Relaxed structures from a DFT study of P on N's site in GaAl7N8 (Cm)

They can include metastable forms and reference structures, such as a clean host or a free molecule. Learned potentials proposed many of the starting structures, and made any amorphous part.

A periodic cell (Al28Ga4N31P, charge -1, atomic moments summing to 0.4 μB), relaxed in r2SCAN:
64
Lattice="-5.0094 -6.2314 -5.3961 5.0094 -6.2314 5.3961 -5.0098 -6.2314 5.3975" pbc="T T T"
Al -5.016 -7.761 -2.687
N -4.428 -9.318 -1.864
Al -7.517 -9.382 -1.788
Al -2.524 -9.431 -1.787
N -4.332 -6.257 -1.771
Al -2.445 -6.272 -1.766
Al -2.415 -3.075 -1.76
Ga -10.004 -12.451 0.009
N -6.965 -9.328 0.008
Ga -5.026 -9.324 -0.024
N -1.835 -9.237 -0.042
Al -4.99 -6.238 -0.001
N -1.951 -6.219 0.041
Ga -0.023 -6.245 0.053
N -1.898 -3.126 0.051
Al -0.014 -3.1 0.052
Al -2.663 -10.897 0.437
Al -7.416 -10.91 0.907
N -4.53 -10.938 0.903
N 0.73 -10.871 0.879
N -4.389 -7.761 0.938
Al -2.491 -7.791 0.927
N 0.63 -7.828 0.945
Al -2.503 -4.669 0.924
N 0.623 -4.642 0.926
N 0.62 -1.575 0.943
P -1.918 -10.896 2.573
N -6.913 -14.054 2.719
Al -5.037 -14.057 2.708
N -1.907 -14.089 2.726
N -6.901 -10.908 2.741
Al -4.961 -10.908 2.726
Al 0.3 -10.899 2.699
Al -0.004 -7.814 2.711
Al -5.035 -7.746 2.709
N -1.904 -7.727 2.724
N -1.89 -4.668 2.711
Al 0.01 -4.671 2.715
N -4.399 -15.594 3.593
N -4.459 -12.516 3.607
N -4.496 -9.293 3.643
N 0.715 -9.311 3.59
N 0.552 -6.256 3.577
N -4.368 -6.212 3.557
Al -2.484 -6.196 3.609
Al 2.466 -6.143 3.601
Al -2.586 -12.65 3.7
Al -2.613 -9.155 3.695
N 3.11 -6.338 5.349
Al -4.977 -15.579 5.406
N -1.896 -12.506 5.435
N -1.958 -9.301 5.433
Ga -0.001 -9.342 5.386
N -1.904 -6.253 5.404
Al -0.014 -6.253 5.382
Al -2.491 -10.907 6.264
N 0.622 -10.933 6.302
N 0.614 -7.758 6.332
Al 2.51 -7.793 6.327
Al -2.497 -14.03 6.354
Al -2.508 -7.77 6.353
N -1.849 -10.905 8.004
N -1.901 -13.978 8.118
Al 0.013 -10.905 8.079

A periodic cell (Al28Ga4N31P, charge +1, atomic moments summing to 0.6 μB), relaxed in r2SCAN:
64
Lattice="-5.0094 -6.2314 -5.3961 5.0094 -6.2314 5.3961 -5.0098 -6.2314 5.3975" pbc="T T T"
Al -5.003 -7.797 -2.685
Al -2.485 -9.323 -1.858
Al -7.526 -9.391 -1.808
N -4.376 -9.352 -1.845
N -4.335 -6.288 -1.759
Al -2.438 -6.268 -1.759
Al -2.428 -3.093 -1.76
N -1.896 -9.304 -0.077
N -6.962 -9.339 -0.011
Ga -5.023 -9.312 -0.022
Al -4.99 -6.241 0.022
N -1.944 -6.226 0.032
Ga -0.011 -6.227 0.042
N -1.911 -3.114 0.037
Al -0.022 -3.106 0.048
Al -2.591 -10.884 0.602
Al -7.44 -10.908 0.871
N -4.449 -10.932 0.89
N 0.686 -10.875 0.87
N -4.387 -7.769 0.937
Al -2.499 -7.797 0.915
N 0.602 -7.833 0.93
Al -2.512 -4.667 0.919
N 0.618 -4.638 0.924
N 0.603 -1.566 0.934
N -1.895 -14.084 2.713
N -6.884 -14 2.696
Al -5.004 -14.037 2.685
N -6.936 -10.913 2.713
Al -4.989 -10.895 2.708
P -1.888 -10.877 2.698
Al 0.447 -10.946 2.698
Al -5.03 -7.758 2.697
Al -0.01 -7.795 2.707
N -1.905 -7.731 2.716
N -1.889 -4.668 2.698
Al 0.006 -4.674 2.702
Al 2.488 -6.247 3.54
N -4.411 -15.581 3.587
N -4.41 -12.477 3.58
N -4.502 -9.305 3.633
N 0.664 -9.331 3.58
N -4.386 -6.219 3.554
Al -2.496 -6.186 3.592
N 0.593 -6.236 3.586
Al -2.642 -9.096 3.748
Al -2.553 -12.712 3.769
N 3.049 -6.258 5.323
Al -5 -15.579 5.385
Ga -0.012 -9.344 5.406
Al -0.005 -6.256 5.377
N -1.898 -6.235 5.387
N -1.895 -12.51 5.483
N -1.964 -9.297 5.466
Al -2.516 -14.058 6.345
Al -2.503 -10.903 6.302
N 0.603 -10.934 6.316
N 0.62 -7.752 6.316
Al 2.504 -7.779 6.307
Al -2.512 -7.743 6.339
N -1.902 -14.031 8.1
N -1.903 -10.907 8.091
Al -0.009 -10.903 8.094
Ga -0.009 -12.456 10.781

A periodic cell (Al28Ga4N31P, charge +3, atomic moments summing to 0.6 μB), relaxed in r2SCAN:
64
Lattice="-5.0094 -6.2314 -5.3961 5.0094 -6.2314 5.3961 -5.0098 -6.2314 5.3975" pbc="T T T"
Al -5 -7.8 -2.682
N -4.372 -9.378 -1.856
Al -7.518 -9.352 -1.826
Al -2.482 -9.36 -1.84
N -4.304 -6.309 -1.775
Al -1.81 -3.085 -1.758
Al -2.413 -6.361 -1.701
N -6.923 -9.308 -0.037
Ga -4.991 -9.321 -0.037
N -1.884 -9.324 -0.026
Al -4.995 -6.229 -0.017
Ga 0 -6.246 0.04
N -1.927 -6.232 0.053
N -1.907 -3.126 0.056
Al -0.011 -3.126 0.165
Al -7.408 -10.894 0.743
Al -2.524 -10.905 0.67
N 0.741 -10.894 0.81
N -4.386 -10.953 0.912
N 0.597 -7.855 0.939
N -4.399 -7.757 0.894
Al -2.529 -7.792 0.906
Al -2.534 -4.676 0.92
N 0.605 -4.678 0.947
N 0.604 -1.557 0.941
Al 0.902 -11.013 2.623
Al -5.022 -7.673 2.625
Al -4.984 -14.06 2.671
N -6.856 -14.032 2.719
N -1.896 -14.02 2.688
Al -4.984 -10.967 2.663
N -7.057 -10.927 2.696
Al -0.141 -7.809 2.66
N -2.031 -7.722 2.716
N -1.9 -4.652 2.696
Al -0.009 -4.711 2.717
P -1.498 -10.535 2.865
N -0.048 -9.635 3.395
N -4.4 -15.579 3.581
N -4.382 -12.468 3.553
N -4.692 -9.325 3.625
N 0.568 -6.316 3.573
Al 2.466 -6.26 3.558
N -4.4 -6.21 3.557
Al -2.522 -6.155 3.597
Al -2.533 -12.643 3.722
Al -2.813 -9.026 3.822
Al -4.977 -15.595 5.375
N -1.901 -12.467 5.435
Ga -0.146 -9.382 5.425
Al 0.012 -6.286 5.365
N 3.045 -6.263 5.355
N -1.871 -6.248 5.378
Ga 4.996 -6.231 5.384
N -2.084 -9.29 5.508
Al -2.526 -14.047 6.317
Al -2.533 -10.911 6.339
N 0.581 -10.93 6.293
N 0.6 -7.81 6.267
Al 2.485 -7.797 6.291
Al -2.519 -7.72 6.377
N -1.903 -14.012 8.074
N -1.908 -10.932 8.11
Al -0.014 -10.894 8.094

A periodic cell (Al28Ga4N31P, charge +3, atomic moments summing to 1.9 μB), relaxed in r2SCAN:
64
Lattice="-5.0094 -6.2314 -5.3961 5.0094 -6.2314 5.3961 -5.0098 -6.2314 5.3975" pbc="T T T"
Al -5.017 -7.799 -2.695
Al -2.512 -9.344 -1.854
N -4.398 -9.35 -1.839
N -4.366 -6.279 -1.768
Al -2.44 -6.307 -1.745
Al -2.419 -3.046 -1.738
N -6.987 -9.33 -0.021
Ga -5.053 -9.303 -0.029
N -1.926 -9.329 -0.033
N -1.971 -6.236 0.036
N -1.918 -3.111 0.042
Ga -0.041 -6.224 0.055
Al -0.035 -3.118 0.056
Al -2.681 -10.898 0.563
Al -7.443 -10.912 0.824
N -4.494 -10.934 0.911
N 0.653 -10.877 0.861
N -4.418 -7.765 0.924
Al -2.537 -7.795 0.908
N 0.587 -7.83 0.926
Al -2.535 -4.669 0.915
N 0.599 -4.643 0.927
N 0.591 -1.574 0.925
Al -5.036 -14.052 2.679
N -1.915 -14.052 2.704
N -6.913 -14.024 2.695
N -7.048 -10.91 2.71
Al -5.062 -10.906 2.708
P -1.648 -10.895 2.691
Al 0.723 -10.907 2.707
Al -5.043 -7.753 2.681
N -1.917 -7.77 2.702
Al -0.008 -7.782 2.703
N -1.907 -4.67 2.693
Al -0.011 -4.672 2.704
Al 2.469 -6.236 3.542
N -4.434 -15.581 3.589
Al -2.545 -15.624 3.584
N -4.47 -12.471 3.573
N -4.511 -9.336 3.61
N 0.671 -9.295 3.598
N -4.399 -6.229 3.553
Al -2.517 -6.188 3.589
N 0.577 -6.229 3.594
Al -2.655 -12.745 3.769
Al -2.687 -9.065 3.762
Al -5.02 -15.57 5.382
N -1.924 -12.486 5.435
Al -0.006 -12.463 5.414
N -1.976 -9.33 5.43
Ga -0.016 -9.347 5.413
N -1.92 -6.252 5.379
Al -0.032 -6.272 5.375
N 3.033 -6.251 5.359
Ga 4.989 -6.24 5.376
Al -2.537 -14.049 6.338
Al -2.53 -10.91 6.313
N 0.584 -10.934 6.311
Al -2.533 -7.757 6.334
N 0.594 -7.756 6.319
Al 2.473 -7.79 6.305
N -1.909 -14.012 8.093
N -1.917 -10.911 8.093
Al -0.023 -10.907 8.091

A periodic cell (Al28Ga4N31P, charge +6), relaxed in r2SCAN:
64
Lattice="-5.0094 -6.2314 -5.3961 5.0094 -6.2314 5.3961 -5.0098 -6.2314 5.3975" pbc="T T T"
Al -4.965 -7.805 -2.62
Al -2.323 -9.306 -1.87
N -4.268 -9.453 -1.66
N -4.36 -6.275 -1.738
Al -2.455 -6.317 -1.693
Al -2.437 -3.034 -1.687
Al -3.545 -10.876 -0.391
N -7.111 -9.305 0.018
Ga -5.207 -9.088 0.04
N -2.048 -12.216 0.144
N -1.997 -9.56 0.13
N -1.923 -6.277 0.068
Ga -0.001 -6.207 0.061
N -1.872 -3.063 0.072
Al 0.005 -3.138 0.064
Al -6.902 -10.921 0.891
N -4.884 -10.937 0.886
Al -2.479 -4.667 0.933
N 0.123 -10.883 1.023
Al -2.505 -7.809 0.982
N 0.606 -7.784 0.999
N -4.38 -7.719 0.973
N 0.633 -4.643 0.972
N 0.619 -1.626 1.002
P -1.582 -10.9 1.168
N -6.851 -13.997 2.724
Al -4.97 -14.013 2.723
Al -4.983 -7.792 2.726
N -1.858 -7.788 2.748
N -1.88 -4.671 2.739
Al -0.015 -4.674 2.7
N -1.853 -14.039 2.752
N -7.105 -10.911 2.756
Al -5.003 -10.906 2.779
Al 0.781 -10.907 2.779
Al 0.038 -7.782 2.771
Al 2.645 -6.271 3.539
N -4.439 -15.575 3.626
Al -2.54 -15.607 3.584
N -4.363 -12.443 3.588
N -4.407 -9.36 3.626
N 0.678 -9.299 3.626
N -4.397 -6.232 3.586
Al -2.504 -6.211 3.586
Al -2.537 -12.663 3.748
Al -2.568 -9.159 3.733
N 0.706 -6.127 3.769
Al -4.825 -15.505 5.413
N -1.878 -12.461 5.442
Al 0.033 -12.417 5.442
N -1.93 -9.37 5.428
Ga 0.026 -9.391 5.441
Al -0.162 -6.454 5.445
Ga -4.785 -6.325 5.402
N -2.022 -6.306 5.405
Al -2.5 -10.916 6.324
Al -2.534 -13.981 6.374
N 0.649 -10.933 6.359
Al -2.513 -7.838 6.365
N 0.632 -7.796 6.366
Al 2.504 -7.765 6.379
N -1.85 -14.033 8.128
N -1.874 -10.911 8.134
Al 0.03 -10.903 8.109

A periodic cell (Al28Ga4N31P, charge +5, atomic moments summing to 0.5 μB), relaxed in r2SCAN:
64
Lattice="-5.0094 -6.2314 -5.3961 5.0094 -6.2314 5.3961 -5.0098 -6.2314 5.3975" pbc="T T T"
Al -4.965 -7.838 -2.736
Al -7.502 -9.373 -1.85
N -4.341 -9.38 -1.888
Al -2.461 -9.418 -1.781
N -4.351 -6.313 -1.837
Al -1.924 -3.111 -1.767
Al -2.455 -6.376 -1.71
N -6.931 -9.369 -0.068
Ga -4.999 -9.377 -0.076
Al -5.025 -6.266 -0.089
Ga -0.046 -12.445 0.027
Al -0.012 -9.401 -0.009
Ga -0.02 -6.285 0.003
N -1.916 -9.442 0.065
N -1.96 -6.337 0.079
N -2.047 -3.173 0.065
Al -0.192 -3.267 0.182
Al -7.456 -10.915 0.783
Al -2.552 -10.999 0.917
N -4.444 -10.947 0.922
N 0.67 -10.912 0.868
Al -2.562 -7.908 0.945
N 0.623 -7.873 0.851
N -4.452 -7.783 0.86
Al -2.546 -4.777 0.92
N 0.622 -4.712 0.919
Al -5.246 -7.715 2.49
Al -4.969 -14.074 2.746
N -1.848 -14.065 2.653
N -7.124 -10.952 2.703
Al -5.031 -10.971 2.672
Al 0.764 -10.961 2.682
Al 0.599 -7.779 2.657
N -1.862 -4.687 2.66
Al 0.035 -4.697 2.693
N -6.851 -14.088 2.753
N -2.12 -7.993 2.884
Al -2.513 -12.499 3.481
P -1.548 -9.472 3.493
N 0.186 -9.383 3.549
N -4.394 -15.652 3.591
N -4.416 -12.471 3.558
N -4.938 -9.298 3.623
N -4.321 -6.427 3.573
Al -2.339 -6.167 3.57
N 0.6 -6.23 3.614
Al 2.494 -6.158 3.592
Al -3.56 -8.206 4.255
N -2.008 -9.296 5.183
N -1.906 -12.443 5.268
N -1.881 -6.282 5.376
Al 0.022 -6.256 5.397
N 3.061 -6.282 5.355
Ga 0.182 -9.379 5.528
Al -2.518 -14.028 6.107
N -4.288 -7.91 6.139
Al -2.509 -10.943 6.223
N 0.585 -11.022 6.311
N 0.596 -7.762 6.343
Al 2.484 -7.79 6.314
Al -2.353 -7.761 6.412
N -2.15 -14.007 8.021
N -1.862 -10.934 8.031
Al 0.028 -10.965 8.103

A periodic cell (Al56Ga8N63P), relaxed in r2SCAN:
128
Lattice="-10.0192 -6.2314 0.0014 10.0192 -6.2314 -0.0014 -0.0004 -6.2314 10.7936" pbc="T T T"
N -1.907 -9.35 0.007
Ga -5.01 -9.344 0.005
Al -0.006 -9.343 0.006
N 3.059 -9.342 0.006
N -6.914 -6.232 0.001
Al -5.001 -6.231 0.01
N -1.952 -6.231 0.003
Ga 0.001 -6.231 0.004
N 3.104 -6.231 0.001
Al 5.006 -6.231 -0.001
N 8.053 -6.231 0.002
Ga 10.004 -6.231 -0.001
Ga -5.01 -3.117 0.005
N -1.907 -3.113 0.007
Al -0.005 -3.119 0.006
N 3.059 -3.121 0.006
Al -2.516 -10.901 0.908
N 0.607 -10.87 0.917
Al 2.501 -10.889 0.868
Al -7.518 -7.806 0.87
N -4.386 -7.757 0.924
Al -2.496 -7.792 0.909
N 0.623 -7.822 0.921
Al 2.516 -7.783 0.908
N 5.614 -7.755 0.924
Al 7.503 -7.793 0.907
N -4.386 -4.704 0.923
Al -2.496 -4.67 0.909
Al 2.516 -4.68 0.908
N 5.614 -4.707 0.924
N 0.623 -4.639 0.922
N 0.607 -1.592 0.916
N 3.115 -10.881 2.628
N -6.905 -7.815 2.63
Al -5.008 -10.906 2.708
N -1.921 -10.893 2.699
Al -0.033 -10.887 2.687
Al -5.002 -7.777 2.7
N -1.87 -7.807 2.696
Al 0.022 -7.798 2.699
N 3.111 -7.786 2.703
Al 5.011 -7.788 2.706
N 8.098 -7.803 2.697
Al -5.002 -4.686 2.699
N -1.871 -4.657 2.696
Al 0.022 -4.665 2.699
N 3.111 -4.677 2.703
Al -0.034 -1.576 2.686
Al 2.398 -12.463 3.324
N 0.524 -12.463 3.541
N -4.296 -6.232 3.513
Al -2.48 -12.463 3.605
N 0.636 -9.356 3.56
Al 2.533 -9.355 3.6
N 5.59 -9.356 3.601
Al 7.495 -9.354 3.592
Al -7.486 -9.34 3.602
N -4.429 -9.339 3.603
Al -2.524 -9.341 3.593
Al -2.427 -6.232 3.569
N 0.599 -6.231 3.599
Al 2.506 -6.232 3.592
N 5.639 -6.231 3.563
N 0.635 -3.107 3.56
Ga -4.999 -12.462 5.401
N -1.872 -12.463 5.399
Al 0.055 -12.463 5.4
P 3.094 -12.463 5.391
N -6.907 -9.426 5.413
N -1.953 -9.354 5.386
Al -4.994 -9.35 5.412
Ga -0.019 -9.331 5.382
N 3.112 -9.269 5.412
Al 5.025 -9.344 5.411
N 8.066 -9.342 5.385
Ga -4.744 -6.231 5.398
N -1.896 -6.232 5.404
Al 0.01 -6.231 5.398
N 3.064 -6.232 5.388
Ga -0.02 -3.131 5.383
Al -2.487 -14.009 6.305
Al -7.51 -10.947 6.311
N -4.382 -10.878 6.327
Al -2.487 -10.917 6.305
Al 7.565 -10.885 6.322
Al -2.454 -7.81 6.323
N 0.613 -7.75 6.327
N 5.637 -7.816 6.325
Al 2.509 -7.747 6.309
N 0.613 -4.712 6.327
Al 2.419 -14.252 6.439
N 0.557 -14.033 6.353
N 0.556 -10.892 6.352
N 5.7 -10.832 6.35
Al 2.419 -10.675 6.439
N -4.319 -7.862 6.352
Al -4.998 -14.022 8.101
N -1.915 -14.017 8.112
Al -0.028 -14.023 8.126
Al -10.008 -10.909 8.113
N -6.907 -10.907 8.105
Al -4.998 -10.904 8.102
N -1.914 -10.909 8.113
Al -0.028 -10.902 8.126
Al 5.016 -10.897 8.099
N 8.141 -10.907 8.116
Al -5.004 -7.797 8.1
N -1.878 -7.787 8.118
Al 0.011 -7.785 8.111
N 3.112 -7.787 8.104
N 3.113 -14.07 8.164
N 3.113 -10.856 8.164
Al -2.495 -15.579 9.002
N 0.593 -15.582 9.007
Al 2.496 -15.602 9.031
Al -7.493 -12.463 9
N -4.425 -12.463 9.004
Al -2.525 -12.463 9.001
N 0.62 -12.463 8.957
Al 2.52 -12.463 8.99
N 5.599 -12.463 8.991
Al 7.506 -12.463 8.992
N -4.384 -9.349 8.967
Al -2.495 -9.347 9.002
N 0.593 -9.344 9.007
Al 2.496 -9.324 9.031
N 5.635 -9.345 8.965
N 0.634 -6.231 8.966

A periodic cell (Al56Ga8N63P, charge +2, atomic moments summing to 1.3 μB), relaxed in r2SCAN:
128
Lattice="-10.0192 -6.2314 0.0014 10.0192 -6.2314 -0.0014 -0.0004 -6.2314 10.7936" pbc="T T T"
N -1.898 -9.35 0.007
Ga -5 -9.348 0.004
Al 0.001 -9.344 0.007
N 3.068 -9.338 0.004
N -6.91 -6.233 0.008
Al -4.995 -6.232 0.004
N -1.951 -6.231 0
Ga -0.001 -6.231 0.004
Al 5.015 -6.231 0.002
N 8.061 -6.231 0.001
Ga 10.007 -6.232 0
Ga -4.997 -3.113 0.004
N -1.903 -3.112 0.006
Al -0.002 -3.119 0.005
N 3.068 -3.129 0.002
Al -2.508 -10.904 0.905
N 0.62 -10.874 0.926
Al 2.505 -10.892 0.861
Al -7.514 -7.816 0.854
N -4.383 -7.756 0.921
Al -2.492 -7.794 0.9
N 0.622 -7.822 0.92
Al 2.512 -7.778 0.906
N 5.621 -7.755 0.924
Al 7.51 -7.79 0.903
N -4.388 -4.705 0.922
Al -2.494 -4.669 0.901
Al 2.513 -4.687 0.901
N 5.622 -4.707 0.922
N 0.621 -4.641 0.919
N 0.616 -1.589 0.924
N -6.896 -7.832 2.64
N -1.908 -10.902 2.702
Al -0.028 -10.878 2.689
N 3.122 -10.895 2.672
Al -4.993 -7.804 2.685
N -1.882 -7.807 2.696
Al 0.016 -7.794 2.692
N 3.11 -7.787 2.697
Al 5.01 -7.783 2.7
N 8.108 -7.795 2.7
Al -4.988 -4.665 2.691
N -1.884 -4.658 2.696
Al 0.015 -4.673 2.69
N 3.111 -4.692 2.693
Al 5.01 -4.684 2.697
Al -0.033 -1.59 2.686
Al 2.387 -12.497 3.246
N -4.334 -6.234 3.52
Al -2.493 -12.463 3.6
N 0.562 -12.468 3.574
Al -7.496 -9.375 3.583
Al -2.519 -9.35 3.589
N 0.631 -9.352 3.562
N 5.595 -9.35 3.602
N -4.424 -9.347 3.599
Al 2.521 -9.332 3.6
Al 7.499 -9.346 3.588
Al -2.416 -6.233 3.555
N 0.582 -6.233 3.602
Al 2.495 -6.237 3.586
N 5.635 -6.233 3.564
N 0.631 -3.116 3.558
N -1.886 -12.46 5.4
Al 0.008 -12.457 5.404
P 3.127 -12.442 5.415
N -6.907 -9.44 5.392
Al -4.997 -9.375 5.394
N -1.957 -9.357 5.39
Ga -0.019 -9.327 5.378
N 3.114 -9.259 5.402
Al 5.025 -9.315 5.4
N 8.064 -9.332 5.388
Ga -4.57 -6.216 5.404
N -1.936 -6.228 5.404
Al -0.001 -6.231 5.397
N 3.056 -6.234 5.381
Ga 5.011 -6.23 5.394
Ga -0.022 -3.137 5.37
Al -2.499 -14.004 6.31
N 0.586 -14.012 6.332
Al -7.518 -10.964 6.309
N -4.388 -10.879 6.327
Al -2.499 -10.916 6.31
N 0.59 -10.91 6.336
Al 7.582 -10.866 6.335
N 5.68 -10.82 6.348
N -4.354 -7.859 6.338
Al -2.44 -7.819 6.331
N 0.601 -7.75 6.326
N 5.633 -7.808 6.327
Al 2.501 -7.734 6.313
N 0.602 -4.708 6.324
Al 2.407 -14.34 6.438
Al 2.429 -10.604 6.463
Al 0.01 -17.139 8.115
Al -5.002 -14.016 8.104
N -1.902 -14.014 8.104
Al -0.021 -14.016 8.131
N 3.121 -14.047 8.125
N -6.911 -10.904 8.1
Al -5.002 -10.907 8.102
N -1.905 -10.908 8.104
Al -0.021 -10.904 8.13
Al 5.027 -10.888 8.122
N 8.137 -10.904 8.117
Al -4.99 -7.795 8.118
N -1.889 -7.786 8.115
Al 0.008 -7.783 8.115
N 3.109 -7.786 8.102
N 3.123 -10.861 8.156
Al -2.487 -15.573 9.007
N 0.601 -15.577 8.999
Al 2.495 -15.609 9.027
Al -7.495 -12.462 9.002
N -4.42 -12.46 9
Al -2.52 -12.461 8.999
N 0.627 -12.461 8.954
Al 2.515 -12.454 8.999
N 5.601 -12.46 8.988
Al 7.51 -12.46 8.999
N -4.383 -9.35 8.961
Al -2.489 -9.349 9.005
N 0.596 -9.343 9.001
Al 2.496 -9.315 9.034
N 5.642 -9.336 8.963
N 0.632 -6.23 8.966
N 3.11 -12.467 10.787

A periodic cell (Al56Ga8N63P, charge +4), relaxed in r2SCAN:
128
Lattice="-10.0192 -6.2314 0.0014 10.0192 -6.2314 -0.0014 -0.0004 -6.2314 10.7936" pbc="T T T"
N -1.913 -9.341 0.006
N -6.916 -6.215 0.015
Al -5 -6.219 0.001
N 8.047 -6.235 0.011
N -1.9 -3.122 0.022
N 3.068 -3.095 0.028
Al 2.476 -10.811 0.75
Al -7.546 -7.769 0.823
Al -2.545 -10.901 0.887
N 0.59 -10.863 0.901
Al -2.499 -7.786 0.889
N 0.618 -7.818 0.888
Al 2.511 -7.76 0.862
N 5.597 -7.759 0.923
Al 7.485 -7.797 0.902
N -4.403 -7.744 0.937
Al -2.511 -4.677 0.903
Al 2.509 -4.682 0.886
N 5.589 -4.705 0.921
N 0.624 -4.643 0.901
N 0.618 -1.581 0.938
N -4.398 -4.721 0.955
N 3.057 -10.742 2.514
Al -0.145 -10.838 2.637
Al 0.026 -7.856 2.635
Al 0.022 -4.595 2.645
N -1.988 -10.889 2.685
Al 4.923 -10.842 2.672
Al -4.939 -7.863 2.672
N -1.905 -7.823 2.695
Al 4.982 -7.776 2.693
N 8.068 -7.806 2.696
Al 9.935 -7.805 2.677
N 3.062 -7.741 2.679
N 3.068 -4.68 2.695
Al 4.989 -4.701 2.698
N -1.894 -4.646 2.699
N -6.92 -7.71 2.907
Al 2.13 -12.182 3.081
N 0.418 -12.418 3.525
N 0.604 -9.365 3.543
Al 2.487 -9.291 3.549
Al -2.523 -12.469 3.592
Al -7.541 -9.419 3.642
N -4.442 -9.359 3.613
Al -2.541 -9.363 3.606
N 5.57 -9.358 3.595
Al 7.471 -9.342 3.594
Al -1.837 -6.234 3.585
N 0.395 -6.23 3.607
Al 2.442 -6.227 3.583
N 5.601 -6.239 3.567
N 0.616 -3.088 3.554
N -4.898 -6.253 3.742
P -6.421 -6.771 4.437
Ga 0.001 -15.568 5.383
N -1.901 -12.475 5.389
Al -0.014 -12.467 5.369
N -6.91 -9.49 5.407
Al -4.993 -9.393 5.419
N -1.931 -9.404 5.384
Ga -0.006 -9.373 5.367
N 3.108 -9.354 5.355
Al 5.023 -9.35 5.39
N 8.083 -9.316 5.383
N 2.995 -6.27 5.372
N -1.991 -6.244 5.449
Ga 4.977 -6.247 5.392
Ga -4.143 -6.254 5.506
Al 0.042 -6.247 5.487
Al 2.535 -14.246 6.343
Al -2.522 -14.001 6.302
N 0.693 -13.967 6.268
Al -7.526 -10.983 6.333
Al -2.513 -10.951 6.309
N 0.642 -10.966 6.296
N -4.4 -10.909 6.325
N 0.6 -7.797 6.333
Al 2.505 -7.795 6.307
N 5.605 -7.831 6.314
N 0.589 -4.703 6.334
N 5.698 -10.832 6.35
Al 7.617 -10.79 6.386
Al 2.439 -10.681 6.405
N -4.276 -7.913 6.37
Al -2.387 -7.934 6.399
N 3.159 -14.014 8.048
Al 0.023 -17.137 8.133
Al -5.002 -14.025 8.1
N -1.884 -14.017 8.079
Al 0.013 -14.01 8.072
N -6.906 -10.919 8.101
Al -4.998 -10.92 8.107
N -1.888 -10.918 8.091
Al -0.003 -10.923 8.105
N 3.142 -10.905 8.076
Al 5.049 -10.91 8.114
N 8.152 -10.904 8.145
Al -4.959 -7.808 8.12
Al 0.034 -7.807 8.14
N 3.109 -7.81 8.093
N -1.851 -7.809 8.155
N 0.641 -12.47 8.934
Al -2.481 -15.561 9.006
N 0.612 -15.561 8.967
Al 2.51 -15.571 8.95
Al -7.49 -12.474 8.99
N -4.418 -12.476 9.005
Al -2.512 -12.47 8.987
Al 2.528 -12.473 8.969
N 5.621 -12.47 8.986
Al 7.523 -12.473 9.007
N -4.368 -9.37 8.968
Al -2.477 -9.376 9.022
N 0.62 -9.373 8.999
Al 2.512 -9.344 9.016
N 5.64 -9.345 8.962
N 0.642 -6.239 8.968
N 3.068 -15.516 10.713
Al -0.011 -15.561 10.755
N -1.956 -12.462 10.791
Ga -0.003 -12.459 10.765
Al 5.008 -12.467 10.783
Ga 9.983 -12.458 10.784
N 3.107 -12.444 10.76
Al -0.003 -9.353 10.789
Ga 5.02 -9.352 10.785
Ga -5.004 -9.348 10.789
